Relaxed structures from a DFT study of Cl substituting for Al at the Σ9 (221)[1-10] symmetric tilt grain boundary in CsCl-type NiAl

They can include metastable forms and reference structures, such as a clean host or a free molecule. Learned potentials proposed many of the starting structures, and made any amorphous part.

A periodic cell (Al83ClNi84), relaxed in r2SCAN with the first 21 atoms held:
168
Lattice="6.075 6.075 0 -6.075 6.075 0 0 0 27.7289" pbc="T T T"
Al -4.05 4.291 0.31
Al 0 4.291 0.31
Al 4.05 4.291 0.31
Ni 0 2.107 1.282
Ni -4.05 6.519 1.345
Ni 0 6.519 1.345
Ni 4.05 6.519 1.345
Ni -2.025 8.182 1.282
Ni 2.025 8.182 1.282
Ni -2.025 4.365 26.165
Ni 2.025 4.366 26.165
Ni 0 10.44 26.165
Ni -4.05 5.968 26.339
Ni 0 5.968 26.339
Ni 4.05 5.968 26.339
Al -2.025 2.268 27.45
Al 2.025 2.268 27.45
Al 0 8.343 27.45
Al 0 0.327 27.491
Al -2.025 6.402 27.491
Al 2.025 6.402 27.491
Al -2.026 5.583 2.28
Al 2.024 5.585 2.279
Al -0.001 11.658 2.28
Al -2.026 2.738 2.741
Al 2.023 2.736 2.74
Ni -4.053 4.205 2.735
Ni -0.002 4.204 2.734
Ni 4.047 4.205 2.734
Al -0.003 8.812 2.74
Ni -0.002 1.587 3.657
Ni -2.029 7.663 3.657
Ni 2.022 7.668 3.656
Al -4.052 6.26 4.005
Al -0.002 6.263 4
Al 4.046 6.262 4
Ni -2.026 4.811 4.528
Ni 2.021 4.81 4.524
Ni -0.005 10.888 4.528
Al -0.003 3.521 5.029
Al -2.029 9.598 5.029
Al 2.021 9.602 5.031
Ni -2.029 2.168 5.429
Ni 2.023 2.164 5.433
Ni -0.005 8.244 5.428
Al -0.004 0.804 5.948
Al -2.029 6.877 5.949
Al 2.02 6.882 5.943
Ni -4.056 5.543 6.415
Ni -0.002 5.541 6.398
Ni 4.043 5.543 6.401
Al -2.031 4.188 6.905
Al 2.021 4.185 6.9
Al -0.007 10.266 6.909
Ni -0.004 2.833 7.383
Ni -2.03 8.91 7.38
Ni 2.016 8.917 7.381
Al -4.056 7.573 7.837
Al -0.009 7.571 7.828
Al 4.043 7.577 7.826
Ni 2.018 6.209 8.339
Ni -0.005 0.153 8.356
Ni -2.036 6.21 8.357
Al -4.064 4.874 8.802
Al -0.01 4.862 8.77
Al 4.047 4.866 8.781
Ni -2.035 3.561 9.295
Ni 2.014 3.557 9.287
Ni -0.012 9.622 9.293
Al -2.038 8.21 9.741
Al 2.015 8.206 9.729
Al -0.007 2.149 9.765
Ni 4.054 6.86 10.137
Ni -0.015 6.835 10.151
Ni -4.063 6.883 10.177
Al 2.033 5.587 10.837
Al -2.058 5.578 10.88
Al -0.008 11.659 10.864
Ni 4.056 4.104 11.095
Ni -0.014 4.155 11.09
Ni 1.984 10.153 11.108
Al -2.004 2.809 11.614
Al 1.99 2.859 11.634
Al -0.033 8.818 11.619
Ni 2.078 7.745 12.132
Ni -2.118 7.762 12.185
Ni 0.009 1.721 12.299
Ni -4.06 6.158 12.478
Ni -0.01 6.225 12.487
Ni 4.053 6.187 12.456
Al 2.158 9.937 13.52
Al -0.022 3.833 13.577
Al 2.034 5.692 13.573
Al -2.082 9.863 13.553
Al -0.005 11.821 13.61
Al -2.007 5.824 13.663
Al -4.071 7.859 14.164
Al 4.13 7.863 14.155
Cl 0.523 8.165 14.432
Ni -2.072 3.957 15.142
Ni 2.027 3.972 15.151
Ni -4.072 5.619 15.205
Ni 4.05 5.637 15.156
Ni -0.069 10.118 15.204
Ni -0.044 5.526 15.319
Al -0.011 0.484 16.148
Al 2.055 6.474 16.171
Al -2.061 6.568 16.17
Al -0.018 3.317 16.619
Ni -4.071 7.948 16.606
Ni -0.003 7.948 16.619
Ni 4.03 7.927 16.59
Al -2.052 9.437 16.674
Al 2.067 9.458 16.757
Ni -1.987 4.515 17.535
Ni 1.995 4.457 17.553
Ni 0.01 10.6 17.567
Al -4.046 5.917 17.904
Al 0.005 5.905 17.899
Al 4.041 5.896 17.898
Ni -0.014 1.258 18.405
Ni -2.017 7.367 18.4
Ni 2.023 7.364 18.38
Al 2.02 2.542 18.925
Al -2.027 2.565 18.9
Al 0.005 8.645 18.913
Ni -0.001 3.905 19.321
Ni -2.031 9.994 19.315
Ni 2.036 10.011 19.333
Al -2.019 5.289 19.831
Al 2.02 5.282 19.829
Al -0.003 11.357 19.85
Ni -4.051 6.61 20.311
Ni 0.001 6.624 20.29
Ni 4.046 6.619 20.286
Al -0.003 1.892 20.789
Al -2.025 7.975 20.787
Al 2.024 7.974 20.778
Ni 2.021 3.248 21.274
Ni -2.023 3.251 21.262
Ni -0.001 9.325 21.28
Al -4.048 4.584 21.724
Al -0.001 4.589 21.714
Al 4.046 4.588 21.715
Ni -2.025 5.949 22.238
Ni 2.023 5.949 22.233
Ni -0.001 12.019 22.247
Al -4.051 7.297 22.67
Al 0 7.296 22.664
Al 4.049 7.298 22.66
Ni -0.002 2.54 23.175
Ni -2.026 8.612 23.178
Ni 2.024 8.61 23.176
Al -2.025 3.952 23.646
Al 2.024 3.955 23.649
Al -0.001 10.026 23.654
Ni -4.049 5.305 24.032
Ni -0.003 5.309 24.029
Ni 4.05 5.311 24.026
Al 2.024 6.57 24.749
Al 0 0.496 24.752
Al -2.026 6.571 24.751
Ni -4.051 8.041 24.968
Ni -0.002 8.037 24.967
Ni 4.049 8.038 24.964
Al -0.001 3.273 25.514
Al -2.025 9.349 25.514
Al 2.025 9.344 25.516

A periodic cell (Al83ClNi84), relaxed in r2SCAN with the first 21 atoms held:
168
Lattice="6.075 6.075 0 -6.075 6.075 0 0 0 27.7289" pbc="T T T"
Al -4.05 4.291 0.31
Al 0 4.291 0.31
Al 4.05 4.291 0.31
Ni 0 2.107 1.282
Ni -4.05 6.519 1.345
Ni 0 6.519 1.345
Ni 4.05 6.519 1.345
Ni -2.025 8.182 1.282
Ni 2.025 8.182 1.282
Ni -2.025 4.365 26.165
Ni 2.025 4.366 26.165
Ni 0 10.44 26.165
Ni -4.05 5.968 26.339
Ni 0 5.968 26.339
Ni 4.05 5.968 26.339
Al -2.025 2.268 27.45
Al 2.025 2.268 27.45
Al 0 8.343 27.45
Al 0 0.327 27.491
Al -2.025 6.402 27.491
Al 2.025 6.402 27.491
Al -2.025 5.591 2.279
Al 2.025 5.59 2.278
Al -0.001 11.666 2.279
Al -2.026 2.745 2.735
Al 2.024 2.745 2.735
Ni -4.052 4.211 2.731
Ni -0.003 4.211 2.732
Ni 4.049 4.211 2.732
Al 0 8.82 2.734
Ni -0.003 1.602 3.654
Ni -2.024 7.678 3.655
Ni 2.024 7.672 3.654
Al -4.051 6.274 3.992
Al -0.001 6.273 3.997
Al 4.049 6.273 3.997
Ni -2.027 4.824 4.524
Ni 2.023 4.826 4.526
Ni -0.001 10.899 4.524
Al -0.002 3.539 5.029
Al -2.026 9.614 5.029
Al 2.023 9.611 5.024
Ni -2.027 2.183 5.427
Ni 2.023 2.186 5.419
Ni -0.001 8.258 5.427
Al -0.002 0.822 5.94
Al -2.026 6.897 5.94
Al 2.023 6.895 5.943
Ni -4.052 5.56 6.389
Ni -0.003 5.565 6.401
Ni 4.05 5.564 6.402
Al -2.026 4.208 6.896
Al 2.022 4.209 6.898
Al -0.004 10.283 6.896
Ni -0.003 2.854 7.385
Ni -2.028 8.93 7.386
Ni 2.021 8.93 7.376
Al -4.053 7.597 7.801
Al -0.004 7.596 7.828
Al 4.047 7.596 7.827
Ni -0.006 0.164 8.341
Ni -2.026 6.238 8.341
Ni 2.022 6.241 8.345
Al -4.054 4.88 8.761
Al 0.002 4.891 8.773
Al 4.04 4.891 8.773
Ni -2.014 3.581 9.275
Ni 2.022 3.556 9.278
Ni -0.017 9.657 9.276
Al 2.02 8.256 9.739
Al -0.009 2.161 9.77
Al -2.023 8.236 9.77
Ni -4.053 6.877 10.075
Ni 0 6.875 10.145
Ni 4.042 6.876 10.145
Al -2.029 5.629 10.861
Al 2.021 5.605 10.86
Al -0.004 11.704 10.861
Ni -4.053 4.198 11.06
Ni 0.007 4.166 11.076
Ni 4.037 4.166 11.078
Al 2.021 2.823 11.614
Al -2.032 2.853 11.615
Al -0.001 8.926 11.614
Ni 2.022 7.75 12.099
Ni -0.015 1.777 12.324
Ni -2.019 7.852 12.324
Ni -4.054 6.344 12.382
Ni -0.002 6.253 12.477
Ni 4.044 6.253 12.476
Al 0.031 3.883 13.556
Al -2.073 5.751 13.57
Al 2.021 5.829 13.633
Al -2.066 9.957 13.556
Al 0.039 11.825 13.57
Al -1.725 1.779 14.215
Al -4.056 7.894 14.177
Al -0.311 7.854 14.215
Cl 2.021 9.557 14.238
Ni -1.963 3.993 15.177
Ni 2.02 4.007 15.153
Ni -4.055 5.629 15.163
Ni -0.008 5.67 15.194
Ni 4.048 5.67 15.195
Ni -0.072 10.067 15.177
Al 0.016 0.449 16.161
Al -2.05 6.523 16.161
Al 2.021 6.554 16.174
Al 0.007 3.333 16.61
Ni -4.053 7.927 16.608
Ni -0.032 7.933 16.631
Ni 4.077 7.933 16.632
Al -2.039 9.407 16.61
Al 2.022 9.328 16.902
Ni 2.022 4.482 17.539
Ni -2.028 4.464 17.569
Ni -0.002 10.54 17.569
Al -4.053 5.869 17.9
Al -0.007 5.875 17.894
Al 4.05 5.874 17.894
Ni 0.006 1.24 18.413
Ni -2.038 7.316 18.412
Ni 2.022 7.293 18.435
Al -2.025 2.528 18.94
Al 2.021 2.538 18.912
Al -0.007 8.603 18.939
Ni -0.006 3.89 19.312
Ni -2.025 9.964 19.313
Ni 2.022 9.978 19.376
Al 2.022 5.245 19.843
Al -2.025 5.259 19.849
Al -0.006 11.334 19.849
Ni -4.053 6.599 20.297
Ni -0.001 6.588 20.304
Ni 4.046 6.587 20.304
Al -0.005 1.876 20.794
Al 2.022 7.945 20.807
Al -2.027 7.951 20.795
Ni -2.032 3.23 21.289
Ni 2.022 3.225 21.27
Ni 0 9.305 21.289
Al -4.053 4.574 21.74
Al -0.003 4.562 21.72
Al 4.046 4.562 21.721
Ni -2.025 5.931 22.247
Ni 2.021 5.92 22.245
Ni -0.008 12.006 22.247
Al -4.053 7.281 22.67
Al 0 7.276 22.674
Al 4.044 7.276 22.674
Ni -0.007 2.52 23.183
Ni -2.023 8.595 23.183
Ni 2.022 8.595 23.189
Al -2.028 3.94 23.658
Al 2.023 3.933 23.65
Al -0.002 10.015 23.658
Ni -4.053 5.297 24.04
Ni -0.001 5.286 24.036
Ni 4.045 5.287 24.036
Al -0.005 0.487 24.753
Al -2.025 6.562 24.753
Al 2.023 6.559 24.751
Ni -4.053 8.03 24.97
Ni -0.001 8.032 24.972
Ni 4.045 8.032 24.973
Al -0.001 3.259 25.522
Al -2.026 9.334 25.522
Al 2.024 9.336 25.524

A periodic cell (Al83ClNi84), relaxed in r2SCAN with the first 21 atoms held:
168
Lattice="6.075 6.075 0 -6.075 6.075 0 0 0 27.7289" pbc="T T T"
Al -4.05 4.291 0.31
Al 0 4.291 0.31
Al 4.05 4.291 0.31
Ni 0 2.107 1.282
Ni -4.05 6.519 1.345
Ni 0 6.519 1.345
Ni 4.05 6.519 1.345
Ni -2.025 8.182 1.282
Ni 2.025 8.182 1.282
Ni -2.025 4.365 26.165
Ni 2.025 4.366 26.165
Ni 0 10.44 26.165
Ni -4.05 5.968 26.339
Ni 0 5.968 26.339
Ni 4.05 5.968 26.339
Al -2.025 2.268 27.45
Al 2.025 2.268 27.45
Al 0 8.343 27.45
Al 0 0.327 27.491
Al -2.025 6.402 27.491
Al 2.025 6.402 27.491
Al -2.025 5.587 2.284
Al 2.025 5.586 2.284
Al 0 11.659 2.283
Al -2.028 2.738 2.743
Al 2.026 2.738 2.742
Ni -4.053 4.204 2.741
Ni -0.002 4.205 2.736
Ni 4.049 4.204 2.74
Al -0.001 8.809 2.743
Ni -0.001 1.594 3.655
Ni -2.026 7.665 3.665
Ni 2.023 7.664 3.665
Al -4.051 6.263 4.006
Al -0.001 6.259 4.011
Al 4.05 6.263 4.006
Ni -2.032 4.813 4.535
Ni 2.029 4.812 4.535
Ni -0.002 10.883 4.532
Al -0.001 3.528 5.031
Al -2.024 9.596 5.043
Al 2.023 9.596 5.042
Ni -2.029 2.169 5.438
Ni 2.026 2.17 5.438
Ni -0.001 8.234 5.446
Al -0.001 0.811 5.938
Al -2.027 6.876 5.962
Al 2.025 6.876 5.962
Ni -4.058 5.545 6.41
Ni -0.001 5.535 6.418
Ni 4.057 5.545 6.41
Al -2.032 4.192 6.919
Al 2.028 4.192 6.919
Al -0.002 10.255 6.911
Ni -0.002 2.843 7.376
Ni -2.024 8.903 7.405
Ni 2.019 8.904 7.405
Al -4.05 7.578 7.843
Al -0.002 7.556 7.847
Al 4.045 7.579 7.844
Ni -0.002 0.148 8.311
Ni -2.036 6.216 8.383
Ni 2.032 6.216 8.383
Al -4.058 4.867 8.789
Al -0.003 4.868 8.799
Al 4.052 4.867 8.789
Ni -2.042 3.559 9.315
Ni 2.036 3.559 9.315
Ni -0.003 9.593 9.29
Al -0.003 2.153 9.72
Al -2.033 8.207 9.79
Al 2.025 8.207 9.791
Ni -4.076 6.856 10.174
Ni -0.004 6.859 10.19
Ni 4.069 6.856 10.174
Al -0.003 11.621 10.765
Al -2.043 5.594 10.896
Al 2.036 5.594 10.895
Ni -4.066 4.13 11.109
Ni -0.002 4.113 11.106
Ni 4.061 4.129 11.108
Al -2.051 2.827 11.672
Al 2.044 2.828 11.672
Al -0.003 8.901 11.655
Ni -0.003 1.735 12.094
Ni -2.014 7.785 12.335
Ni 2.007 7.785 12.335
Ni -4.041 6.202 12.524
Ni -0.004 6.178 12.482
Ni 4.034 6.202 12.525
Cl -0.004 0.103 13.564
Al -0.004 3.762 13.578
Al -2.004 5.716 13.649
Al 1.996 5.715 13.648
Al -2.014 9.916 13.592
Al 2.006 9.916 13.593
Al -3.733 7.845 14.237
Al 3.724 7.845 14.237
Al -0.004 7.872 14.184
Ni -1.976 3.904 15.128
Ni 1.969 3.905 15.13
Ni -0.004 10.08 15.142
Ni -0.004 5.602 15.223
Ni -3.893 5.546 15.385
Ni 3.886 5.547 15.381
Al -0.003 0.461 16.069
Al -1.964 6.614 16.177
Al 1.958 6.612 16.177
Al -0.003 3.316 16.633
Ni -4.067 7.913 16.592
Ni 4.062 7.913 16.591
Ni -0.002 7.98 16.623
Al -2.041 9.411 16.639
Al 2.037 9.409 16.639
Ni -2.022 4.514 17.494
Ni 2.018 4.514 17.496
Ni 0 10.607 17.505
Al -4.043 5.905 17.894
Al -0.003 5.912 17.901
Al 4.038 5.904 17.893
Ni -0.002 1.26 18.366
Ni -2.021 7.379 18.418
Ni 2.015 7.378 18.418
Al -2.021 2.574 18.89
Al 2.016 2.574 18.891
Al -0.002 8.668 18.915
Ni -0.002 3.923 19.289
Ni -2.032 10.005 19.31
Ni 2.028 10.004 19.31
Al -2.022 5.285 19.815
Al 2.017 5.285 19.816
Al -0.002 11.361 19.822
Ni -4.048 6.623 20.277
Ni -0.003 6.636 20.289
Ni 4.044 6.623 20.276
Al -0.002 1.9 20.764
Al -2.03 7.984 20.787
Al 2.025 7.983 20.787
Ni -2.023 3.254 21.262
Ni 2.018 3.254 21.263
Ni -0.003 9.335 21.277
Al -4.049 4.594 21.708
Al -0.002 4.592 21.7
Al 4.044 4.595 21.708
Ni -2.026 5.949 22.228
Ni 2.019 5.949 22.229
Ni -0.003 12.025 22.225
Al -4.053 7.301 22.654
Al -0.002 7.301 22.662
Al 4.048 7.301 22.653
Ni -0.002 2.541 23.165
Ni -2.027 8.618 23.173
Ni 2.022 8.617 23.174
Al -2.026 3.956 23.642
Al 2.023 3.956 23.642
Al -0.001 10.035 23.648
Ni -4.05 5.316 24.024
Ni -0.002 5.311 24.023
Ni 4.046 5.316 24.023
Al -0.001 0.498 24.746
Al -2.025 6.573 24.747
Al 2.022 6.573 24.747
Ni -4.052 8.04 24.96
Ni -0.002 8.042 24.964
Ni 4.048 8.04 24.959
Al -0.001 3.275 25.508
Al -2.026 9.352 25.51
Al 2.025 9.352 25.51

A periodic cell (Al83ClNi84), relaxed in r2SCAN with the first 21 atoms held:
168
Lattice="6.075 6.075 0 -6.075 6.075 0 0 0 27.7289" pbc="T T T"
Al -4.05 4.291 0.31
Al 0 4.291 0.31
Al 4.05 4.291 0.31
Ni 0 2.107 1.282
Ni -4.05 6.519 1.345
Ni 0 6.519 1.345
Ni 4.05 6.519 1.345
Ni -2.025 8.182 1.282
Ni 2.025 8.182 1.282
Ni -2.025 4.365 26.165
Ni 2.025 4.366 26.165
Ni 0 10.44 26.165
Ni -4.05 5.968 26.339
Ni 0 5.968 26.339
Ni 4.05 5.968 26.339
Al -2.025 2.268 27.45
Al 2.025 2.268 27.45
Al 0 8.343 27.45
Al 0 0.327 27.491
Al -2.025 6.402 27.491
Al 2.025 6.402 27.491
Al -2.026 5.591 2.283
Al 2.024 5.593 2.284
Al 0 11.666 2.283
Al -2.026 2.743 2.741
Al 2.024 2.743 2.739
Ni -4.052 4.208 2.739
Ni -0.002 4.21 2.737
Ni 4.047 4.21 2.737
Al -0.002 8.818 2.74
Ni -0.001 1.601 3.66
Ni -2.027 7.675 3.66
Ni 2.023 7.677 3.664
Al -4.051 6.271 4.004
Al -0.001 6.272 4.004
Al 4.049 6.272 4.004
Ni -2.027 4.824 4.532
Ni 2.023 4.826 4.533
Ni -0.001 10.898 4.532
Al -0.002 3.536 5.036
Al -2.025 9.611 5.035
Al 2.024 9.611 5.042
Ni -2.028 2.178 5.438
Ni 2.023 2.181 5.434
Ni -0.001 8.254 5.438
Al -0.002 0.82 5.953
Al -2.026 6.895 5.953
Al 2.024 6.895 5.959
Ni -4.051 5.563 6.409
Ni 0 5.559 6.406
Ni 4.048 5.559 6.405
Al -2.029 4.206 6.91
Al 2.023 4.205 6.909
Al 0 10.281 6.91
Ni -0.006 2.852 7.391
Ni -2.023 8.927 7.39
Ni 2.022 8.926 7.405
Al -4.052 7.599 7.834
Al 0 7.589 7.846
Al 4.046 7.589 7.846
Ni 0 0.167 8.358
Ni -2.028 6.242 8.358
Ni 2.024 6.23 8.373
Al -4.052 4.891 8.788
Al -0.005 4.888 8.778
Al 4.051 4.888 8.778
Ni -2.028 3.575 9.296
Ni 2.023 3.585 9.295
Ni 0 9.649 9.295
Al -0.008 2.162 9.765
Al -2.022 8.237 9.765
Al 2.022 8.222 9.78
Ni -4.053 6.893 10.155
Ni -0.003 6.858 10.175
Ni 4.047 6.858 10.175
Al -2.031 5.62 10.871
Al 2.022 5.615 10.936
Al 0.001 11.694 10.871
Ni -4.051 4.142 11.089
Ni -0.007 4.163 11.08
Ni 4.054 4.163 11.079
Al -2.031 2.841 11.622
Al 2.022 2.846 11.618
Al 0.001 8.916 11.622
Ni 0.002 1.755 12.278
Ni -2.033 7.83 12.279
Ni 2.022 7.825 12.304
Ni -4.052 6.22 12.451
Ni 0.028 6.218 12.514
Ni 4.017 6.218 12.514
Al 0.05 3.883 13.549
Al -2.08 9.958 13.549
Al -2.033 5.782 13.601
Al 2.022 9.901 13.564
Al 0.003 11.856 13.601
Al 2.022 5.899 13.788
Al -1.829 1.855 14.128
Al -4.053 7.909 14.146
Al -0.202 7.931 14.128
Ni -2.031 4.012 15.132
Ni 2.022 3.986 15.137
Ni -4.052 5.687 15.119
Ni 0.001 10.087 15.132
Ni -0.06 5.648 15.207
Ni 4.104 5.649 15.207
Al 0.038 0.496 16.147
Al -2.067 6.572 16.147
Cl 2.022 7.413 16.201
Ni -1.866 1.937 16.588
Al 0.036 3.402 16.58
Ni -4.051 7.97 16.598
Ni -0.162 8.012 16.588
Al -2.064 9.478 16.58
Al 2.023 9.71 16.55
Ni -2.021 4.492 17.54
Ni 2.024 4.504 17.543
Ni -0.006 10.567 17.541
Al -0.02 5.881 17.861
Al 4.066 5.88 17.861
Al -4.052 5.955 17.921
Ni -0.007 1.262 18.41
Ni -2.021 7.337 18.41
Ni 2.025 7.228 18.476
Al -2.03 2.56 18.924
Al 2.023 2.569 18.899
Al 0.002 8.634 18.924
Ni -0.005 3.907 19.314
Ni -2.023 9.982 19.314
Ni 2.024 9.982 19.251
Al 2.023 5.249 19.845
Al -2.032 5.269 19.832
Al 0.003 11.344 19.832
Ni -4.051 6.619 20.3
Ni -0.01 6.602 20.277
Ni 4.057 6.603 20.276
Al -0.003 1.891 20.788
Al -2.025 7.966 20.788
Al 2.023 7.969 20.775
Ni -2.024 3.245 21.277
Ni 2.023 3.236 21.271
Ni -0.005 9.32 21.279
Al -4.052 4.575 21.698
Al -0.001 4.579 21.715
Al 4.047 4.58 21.714
Ni -2.026 5.938 22.231
Ni 2.022 5.942 22.233
Ni -0.003 12.013 22.232
Al -4.052 7.288 22.669
Al -0.001 7.289 22.656
Al 4.047 7.288 22.656
Ni -0.002 2.53 23.176
Ni -2.026 8.606 23.176
Ni 2.023 8.606 23.173
Al -2.026 3.948 23.649
Al 2.023 3.949 23.647
Al -0.001 10.023 23.649
Ni -4.051 5.297 24.023
Ni -0.002 5.306 24.029
Ni 4.049 5.306 24.029
Al 0.002 0.491 24.749
Al -2.029 6.566 24.749
Al 2.024 6.568 24.748
Ni -4.052 8.039 24.967
Ni -0.003 8.033 24.963
Ni 4.048 8.034 24.963
Al -0.001 3.27 25.513
Al -2.025 9.345 25.514
Al 2.025 9.343 25.514

A periodic cell (Al83ClNi84), relaxed in r2SCAN with the first 21 atoms held:
168
Lattice="6.075 6.075 0 -6.075 6.075 0 0 0 27.7289" pbc="T T T"
Al -4.05 4.291 0.31
Al 0 4.291 0.31
Al 4.05 4.291 0.31
Ni 0 2.107 1.282
Ni -4.05 6.519 1.345
Ni 0 6.519 1.345
Ni 4.05 6.519 1.345
Ni -2.025 8.182 1.282
Ni 2.025 8.182 1.282
Ni -2.025 4.365 26.165
Ni 2.025 4.366 26.165
Ni 0 10.44 26.165
Ni -4.05 5.968 26.339
Ni 0 5.968 26.339
Ni 4.05 5.968 26.339
Al -2.025 2.268 27.45
Al 2.025 2.268 27.45
Al 0 8.343 27.45
Al 0 0.327 27.491
Al -2.025 6.402 27.491
Al 2.025 6.402 27.491
Al -2.024 5.58 2.274
Al 2.025 5.58 2.275
Al -0.001 11.655 2.274
Al -2.026 2.737 2.737
Al 2.025 2.738 2.737
Ni -4.052 4.204 2.729
Ni -0.002 4.204 2.73
Ni 4.049 4.204 2.73
Al 0 8.812 2.737
Ni -0.001 1.587 3.65
Ni -2.024 7.662 3.65
Ni 2.024 7.661 3.649
Al -4.05 6.262 3.988
Al 0 6.26 3.994
Al 4.05 6.26 3.994
Ni -2.026 4.808 4.518
Ni 2.024 4.808 4.522
Ni -0.001 10.883 4.518
Al 0 3.521 5.024
Al -2.025 9.596 5.023
Al 2.025 9.595 5.022
Ni -2.027 2.166 5.421
Ni 2.025 2.164 5.422
Ni 0.001 8.241 5.422
Al -0.002 0.804 5.937
Al -2.023 6.878 5.936
Al 2.025 6.878 5.938
Ni -4.05 5.547 6.379
Ni 0.002 5.543 6.394
Ni 4.048 5.543 6.394
Al -2.025 4.188 6.889
Al 2.025 4.184 6.893
Al 0 10.263 6.889
Ni -0.003 2.832 7.378
Ni -2.024 8.906 7.377
Ni 2.024 8.908 7.376
Al -4.051 7.574 7.818
Al 0.002 7.573 7.818
Al 4.047 7.574 7.818
Ni -0.005 0.143 8.337
Ni -2.02 6.219 8.336
Ni 2.025 6.208 8.34
Al -4.051 4.875 8.741
Al -0.001 4.861 8.764
Al 4.05 4.86 8.764
Ni -2.028 3.554 9.269
Ni 2.025 3.552 9.275
Ni 0.003 9.629 9.269
Al 2.024 8.199 9.749
Al -0.003 2.133 9.754
Al -2.024 8.208 9.754
Ni -4.051 6.848 10.129
Ni 0.004 6.84 10.124
Ni 4.044 6.84 10.124
Al -2.025 5.602 10.861
Al 2.024 5.596 10.88
Al -0.002 11.677 10.861
Ni -4.05 4.137 11.016
Ni -0.005 4.13 11.067
Ni 4.055 4.13 11.066
Al -2.026 2.806 11.589
Al 2.024 2.811 11.594
Al -0.001 8.88 11.589
Ni 0 1.76 12.297
Ni -2.027 7.834 12.297
Ni 2.024 7.828 12.298
Ni -4.051 6.217 12.441
Ni 0.004 6.202 12.442
Ni 4.043 6.202 12.442
Al 2.024 9.967 13.412
Al 0.018 3.864 13.559
Al -2.02 5.807 13.605
Al 2.023 5.823 13.645
Al -2.048 9.938 13.559
Al -0.008 11.882 13.605
Al -4.052 7.934 14.144
Al -0.099 7.886 14.118
Al 4.143 7.886 14.119
Ni -2 4.015 15.138
Ni -4.05 5.738 15.095
Ni -0.035 10.091 15.138
Ni 2.023 4.019 15.162
Ni -0.01 5.681 15.196
Ni 4.056 5.682 15.195
Cl 2.014 9.552 16.035
Al 0.006 0.527 16.155
Al 2.024 6.509 16.196
Al -2.033 6.603 16.155
Al 0.015 3.367 16.609
Ni -0.046 7.948 16.591
Ni 4.097 7.947 16.591
Ni -4.051 7.959 16.607
Al -2.043 9.442 16.612
Ni -1.971 4.545 17.562
Ni 2.023 4.474 17.574
Ni -0.054 10.622 17.564
Al -4.051 5.916 17.929
Al 0.001 5.901 17.895
Al 4.045 5.901 17.895
Ni -0.005 1.257 18.427
Ni -2.022 7.332 18.427
Ni 2.022 7.255 18.465
Al 2.024 2.535 18.927
Al -2.056 2.557 18.907
Al 0.027 8.632 18.908
Ni 0.002 3.89 19.329
Ni -2.03 9.967 19.331
Ni 2.023 10.017 19.388
Al -2.022 5.269 19.85
Al 2.022 5.251 19.86
Al -0.007 11.345 19.852
Ni -4.051 6.601 20.324
Ni -0.007 6.607 20.3
Ni 4.053 6.607 20.3
Al -0.007 1.886 20.798
Al -2.023 7.961 20.799
Al 2.023 7.964 20.8
Ni -2.025 3.238 21.279
Ni 2.023 3.228 21.287
Ni -0.006 9.313 21.279
Al -4.052 4.575 21.741
Al -0.001 4.575 21.724
Al 4.046 4.576 21.725
Ni -2.022 5.938 22.246
Ni 2.021 5.938 22.247
Ni -0.009 12.014 22.247
Al -4.052 7.284 22.682
Al -0.001 7.286 22.674
Al 4.045 7.286 22.674
Ni -0.004 2.531 23.182
Ni -2.024 8.607 23.182
Ni 2.022 8.601 23.19
Al -2.026 3.944 23.655
Al 2.023 3.945 23.656
Al -0.002 10.02 23.656
Ni -4.052 5.295 24.042
Ni -0.002 5.296 24.037
Ni 4.047 5.297 24.037
Al -0.002 0.491 24.754
Al -2.026 6.566 24.753
Al 2.023 6.565 24.753
Ni -4.053 8.036 24.972
Ni -0.004 8.035 24.972
Ni 4.049 8.035 24.972
Al -0.001 3.265 25.522
Al -2.026 9.34 25.522
Al 2.024 9.337 25.524
